Relaxed surfaces of MgBaMo3O8 (P63mc)

Miller indices refer to the conventional cell with roughly a = 5.8 Å, c = 13.1 Å. A slab's termination, or an adsorbate's site, needn't be the most stable one. Unless it was free, the lattice is the bulk crystal's, which may come from another functional.

A (0001) slab (4 Ba, 4 Mg, 12 Mo and 32 O atoms), relaxed in r2SCAN with the first 16 atoms held:
52
Lattice="5.8242 0 0 0 10.0878 0 0 0 28.9271" pbc="T T F"
O 1.496 0.864 12.278
O 4.328 0.864 12.278
O 2.912 3.317 12.278
O 1.416 5.908 12.278
O 4.408 5.908 12.278
O 0 8.36 12.278
Ba 2.912 1.681 14.464
Ba 0 6.725 14.464
O 0 3.363 16.178
O 2.912 8.406 16.178
O 1.485 0.857 16.616
O 4.339 0.857 16.616
O 2.912 3.329 16.616
O 1.427 5.901 16.616
O 4.397 5.901 16.616
O 0 8.373 16.616
Ba 2.912 8.434 8.213
O 2.912 1.65 9.607
O 0 6.751 9.601
O 2.912 6.773 10.028
O 1.483 9.222 10.029
O 4.341 9.222 10.029
O 0 1.675 10.105
O 1.46 4.216 10.106
O 4.364 4.216 10.106
Mo 1.603 2.436 11.007
Mo 4.221 2.436 11.007
Mo 0 5.191 10.989
Mo 2.912 0.226 11.08
Mo 1.275 7.457 11.069
Mo 4.55 7.457 11.069
Mg 2.912 5.043 11.232
Mg 0 10.086 11.191
O 0 3.365 12.017
O 2.912 8.4 12.045
Mo 1.296 2.6 17.584
Mo 4.528 2.6 17.584
Mo 0 4.894 17.579
Mo 1.632 7.683 17.644
Mo 4.192 7.683 17.644
Mo 2.912 9.864 17.645
Mg 2.912 5.052 17.705
Mg 0 10.076 17.707
O 2.912 1.714 18.618
O 0 6.695 18.611
O 2.912 6.735 18.804
O 1.474 9.243 18.82
O 4.35 9.243 18.82
O 0 1.741 18.869
O 1.413 4.177 18.858
O 4.412 4.177 18.858
Ba 0 3.39 20.661

A (10-10) slab (6 Ba, 6 Mg, 18 Mo and 48 O atoms), relaxed in r2SCAN with the first 48 atoms held:
78
Lattice="5.8242 0 0 0 13.1271 0 0 0 32.613" pbc="T T F"
O 1.416 4.39 12.126
O 4.408 4.39 12.126
O 1.427 8.728 12.12
O 4.397 8.728 12.12
O 0 1.727 12.944
Ba 0 6.576 12.944
O 0 10.713 12.944
O 2.912 2.164 12.977
O 2.912 10.954 12.99
Mo 1.289 3.16 13.688
Mo 4.535 3.16 13.688
Mo 1.623 9.724 13.881
Mo 4.201 9.724 13.881
Ba 2.912 0.012 14.625
O 2.912 4.15 14.625
O 0 4.39 14.579
O 2.912 8.29 14.625
O 0 8.728 14.592
O 1.485 2.164 15.449
O 4.339 2.164 15.449
O 1.496 10.954 15.443
O 4.328 10.954 15.443
Mo 2.912 9.724 16.113
Mg 0 3.283 16.306
Mg 0 9.846 16.306
Mo 2.912 3.16 16.5
O 1.496 4.39 17.17
O 4.328 4.39 17.17
O 1.485 8.728 17.164
O 4.339 8.728 17.164
O 2.912 1.727 17.988
O 0 2.164 18.021
Ba 2.912 6.576 17.988
O 2.912 10.713 17.988
O 0 10.954 18.034
Mo 1.623 3.16 18.732
Mo 4.201 3.16 18.732
Mo 1.289 9.724 18.925
Mo 4.535 9.724 18.925
O 2.912 4.39 19.623
O 2.912 8.728 19.636
Ba 0 0.012 19.669
O 0 4.15 19.669
O 0 8.29 19.669
O 1.427 2.164 20.493
O 4.397 2.164 20.493
O 1.416 10.954 20.487
O 4.408 10.954 20.487
O 0 9.705 7.594
O 2.912 10.214 7.966
Mo 1.372 9.456 8.912
Mo 4.452 9.456 8.911
O 2.912 8.422 9.62
O 0 8.089 9.669
O 1.457 10.877 10.218
O 4.367 10.877 10.218
O 1.338 2.207 10.476
O 4.486 2.209 10.476
Ba 0 13.082 10.697
Mo 0 9.611 11.017
Mg 2.912 3.116 11.163
Mg 2.912 9.813 11.275
Mo 0 3.083 11.481
Mo 0 9.646 21.132
Mg 2.912 3.249 21.338
Mg 2.912 9.679 21.45
Mo 0 3.048 21.596
Ba 0 6.519 21.915
O 1.338 8.773 22.137
O 4.487 8.771 22.137
O 1.457 4.313 22.395
O 4.367 4.314 22.395
O 0 1.526 22.944
O 2.912 1.859 22.993
Mo 1.372 2.892 23.702
Mo 4.452 2.892 23.701
O 2.912 3.651 24.647
O 0 3.141 25.019

A (0001) slab (2 Ba, 2 Mg, 6 Mo and 16 O atoms), relaxed in r2SCAN with the first 9 atoms held:
26
Lattice="5.8242 0 0 -2.9121 5.0439 0 0 0 26.7415" pbc="T T F"
Mo 2.912 0.193 11.048
Mo 1.623 2.425 11.048
Mo 4.201 2.425 11.048
Mg 0 0 11.17
O 0 3.363 12.038
O 1.496 0.864 12.278
O 4.328 0.864 12.278
O 2.912 3.317 12.278
Ba 2.912 1.681 14.464
Ba 0 3.363 8.136
O 2.912 1.681 9.591
O 0 1.714 10.004
O -1.427 4.187 10.004
O 1.427 4.187 10.004
O 0 3.363 16.171
O 1.51 0.872 16.546
O 4.314 0.872 16.546
O 2.912 3.3 16.546
Mg 0 0 17.6
Mo -1.294 2.615 17.598
Mo 1.294 2.615 17.598
Mo 0 4.857 17.598
O 2.912 1.681 18.531
O 0 1.678 18.712
O -1.459 4.205 18.712
O 1.459 4.205 18.712

A (10-13) slab (8 Ba, 8 Mg, 24 Mo and 64 O atoms), relaxed in r2SCAN with the first 40 atoms held:
104
Lattice="5.8242 0 0 2.9121 20.0322 0 0 0 29.0538" pbc="T T F"
O 5.824 2.893 12.516
O 5.824 16.402 12.694
O 2.912 3.205 12.825
O 2.912 16.594 12.845
Ba 2.912 9.88 12.874
Mo 1.289 4.394 13.112
Mo 4.535 4.394 13.112
O 5.824 12.274 13.067
Mg 2.912 14.563 13.141
O 2.912 5.75 13.245
Mo 5.824 14.337 13.175
O 2.912 12.536 13.42
Ba 2.912 19.261 13.425
O 5.824 5.873 13.457
O 1.427 1.262 14.511
O 4.397 1.262 14.511
O 4.408 14.637 14.543
O 7.24 14.637 14.543
Mo 5.824 2.708 14.574
Mo 4.535 12.651 14.638
Mo 7.113 12.651 14.638
Mg 2.912 2.642 14.793
O 4.339 10.668 15.04
O 7.309 10.668 15.04
O 1.416 4.02 15.064
O 4.408 4.02 15.064
O 5.824 19.115 15.822
O 2.912 12.592 15.999
O 2.912 19.427 16.131
Ba 5.824 6.07 16.179
O 5.824 12.784 16.151
Mo 1.623 0.584 16.417
Mo 4.201 0.584 16.417
O 2.912 8.464 16.372
Mg 5.824 10.753 16.446
Mo 2.912 10.527 16.48
O 5.824 1.94 16.55
O 5.824 8.726 16.725
Ba 5.824 15.451 16.73
O 2.912 2.063 16.762
O 2.916 0.102 6.377
O 5.828 1.333 7.544
Mo 1.653 0.379 7.76
Mo 4.175 0.386 7.763
O 1.403 9.223 8.025
O 4.421 9.223 8.025
Mg 2.912 10.594 8.353
O 4.528 11.759 8.479
O 7.12 11.759 8.479
O 4.266 18.676 8.515
O 7.384 18.683 8.518
Mo 5.824 10.429 8.638
O 2.912 6.723 9.198
O 2.908 0.574 9.413
Ba 5.824 13.869 9.502
O 5.824 7.112 9.554
O 2.912 16.12 9.74
Mo 1.649 8.19 9.814
Mo 4.175 8.19 9.814
Mo 2.912 18.107 9.859
Mg 5.824 18.657 9.928
O 5.824 16.476 10.1
Ba 2.91 3.039 10.168
O 2.912 9.693 10.234
O 5.824 9.709 10.288
O 1.482 5.052 11.193
O 4.342 5.052 11.193
Mo 2.912 6.503 11.273
Mo 4.211 16.484 11.341
Mo 7.437 16.484 11.341
O 4.289 18.502 11.257
O 7.359 18.502 11.258
Mg 5.824 6.452 11.484
O 4.408 14.488 11.704
O 7.241 14.488 11.704
O 1.508 7.82 11.76
O 4.316 7.82 11.76
O 4.372 17.476 17.747
O 7.277 17.476 17.746
O 4.34 10.854 17.849
O 7.308 10.854 17.849
Mo 1.634 8.8 17.939
Mo 4.19 8.8 17.939
Mo 5.824 18.965 17.881
Mg 2.912 18.874 18.13
O 1.514 6.88 18.184
O 4.31 6.88 18.184
O 1.466 0.238 18.395
O 4.358 0.238 18.395
Ba 2.912 12.717 18.894
Ba 5.824 2.378 19.031
O 5.824 4.883 19.012
O 2.916 15.197 19.087
O 5.824 8.544 19.325
O 2.912 8.899 19.438
O 5.827 15.489 19.352
Mo 4.164 16.74 19.511
Mo 7.486 16.741 19.511
Mo 5.824 6.546 19.747
Mg 2.912 6.871 19.701
O 5.824 18.005 19.82
O 2.912 18.192 20.056
O 1.383 6.49 20.836
O 4.441 6.491 20.836

A (10-11) slab (6 Ba, 6 Mg, 18 Mo and 48 O atoms), relaxed in r2SCAN with the first 30 atoms held:
78
Lattice="5.8242 0 0 2.9121 14.0628 0 0 0 30.117" pbc="T T F"
O 2.912 13.262 12.608
O 1.416 1.979 12.8
O 4.408 1.979 12.8
O 5.824 13.659 12.796
O 4.408 8.726 13.542
O 7.24 8.726 13.542
Ba 5.824 11.059 13.563
Mo 5.824 7.337 13.727
Mo 1.289 0.271 13.817
Mo 4.535 0.271 13.817
Mg 2.912 7.382 13.951
Ba 5.824 3.726 14.348
O 1.427 6.031 14.35
O 4.397 6.031 14.35
O 2.912 0.859 15.047
O 5.824 1.099 15.09
O 4.397 12.773 15.104
O 7.252 12.773 15.104
O 5.824 7.588 15.832
O 2.912 7.796 15.961
Mg 2.912 13.509 16.305
Mo 1.623 6.329 16.352
Mo 4.201 6.329 16.352
Mo 5.824 13.325 16.442
O 2.912 4.723 16.532
O 5.824 5.144 16.658
O 5.824 11.453 17.317
O 1.496 0.17 17.509
O 4.328 0.17 17.509
O 2.912 11.85 17.505
O 2.912 2.595 7.803
O 5.824 1.288 8.003
O 4.311 10.291 8.556
O 7.338 10.291 8.556
Mo 1.559 1.947 8.982
Mo 4.265 1.947 8.982
Mg 5.824 9.153 9.147
Mo 2.912 9.368 9.235
Ba 2.912 12.762 9.164
O 4.345 7.833 9.653
O 7.303 7.833 9.653
Ba 2.912 5.445 9.896
O 5.824 2.58 10.211
O 2.912 2.859 10.264
O 1.434 0.484 10.417
O 4.39 0.484 10.417
O 2.912 9.405 11.173
O 5.824 9.599 11.209
Mg 2.912 1.32 11.557
Mo 4.56 8.099 11.64
Mo 7.089 8.099 11.64
Mo 5.824 1.048 11.744
O 5.824 6.492 11.819
O 2.912 6.919 11.954
O 1.497 6.928 18.248
O 4.327 6.928 18.248
Ba 2.912 9.27 18.235
Mo 2.912 5.541 18.409
Mo 4.559 12.511 18.519
Mo 7.089 12.511 18.519
Mg 5.824 5.577 18.704
Ba 2.912 1.962 18.928
O 1.498 4.21 19.045
O 4.326 4.21 19.045
O 4.295 10.971 19.815
O 7.353 10.971 19.815
O 2.912 13.254 19.792
O 5.824 13.319 19.824
O 2.912 5.725 20.582
O 5.824 5.879 20.671
Mg 5.824 11.514 21.049
Mo 1.359 4.458 21.055
Mo 4.465 4.458 21.055
Mo 2.912 11.922 21.134
O 2.912 3.347 21.406
O 4.302 11.942 22.202
O 7.347 11.942 22.202
O 5.824 4.014 22.295
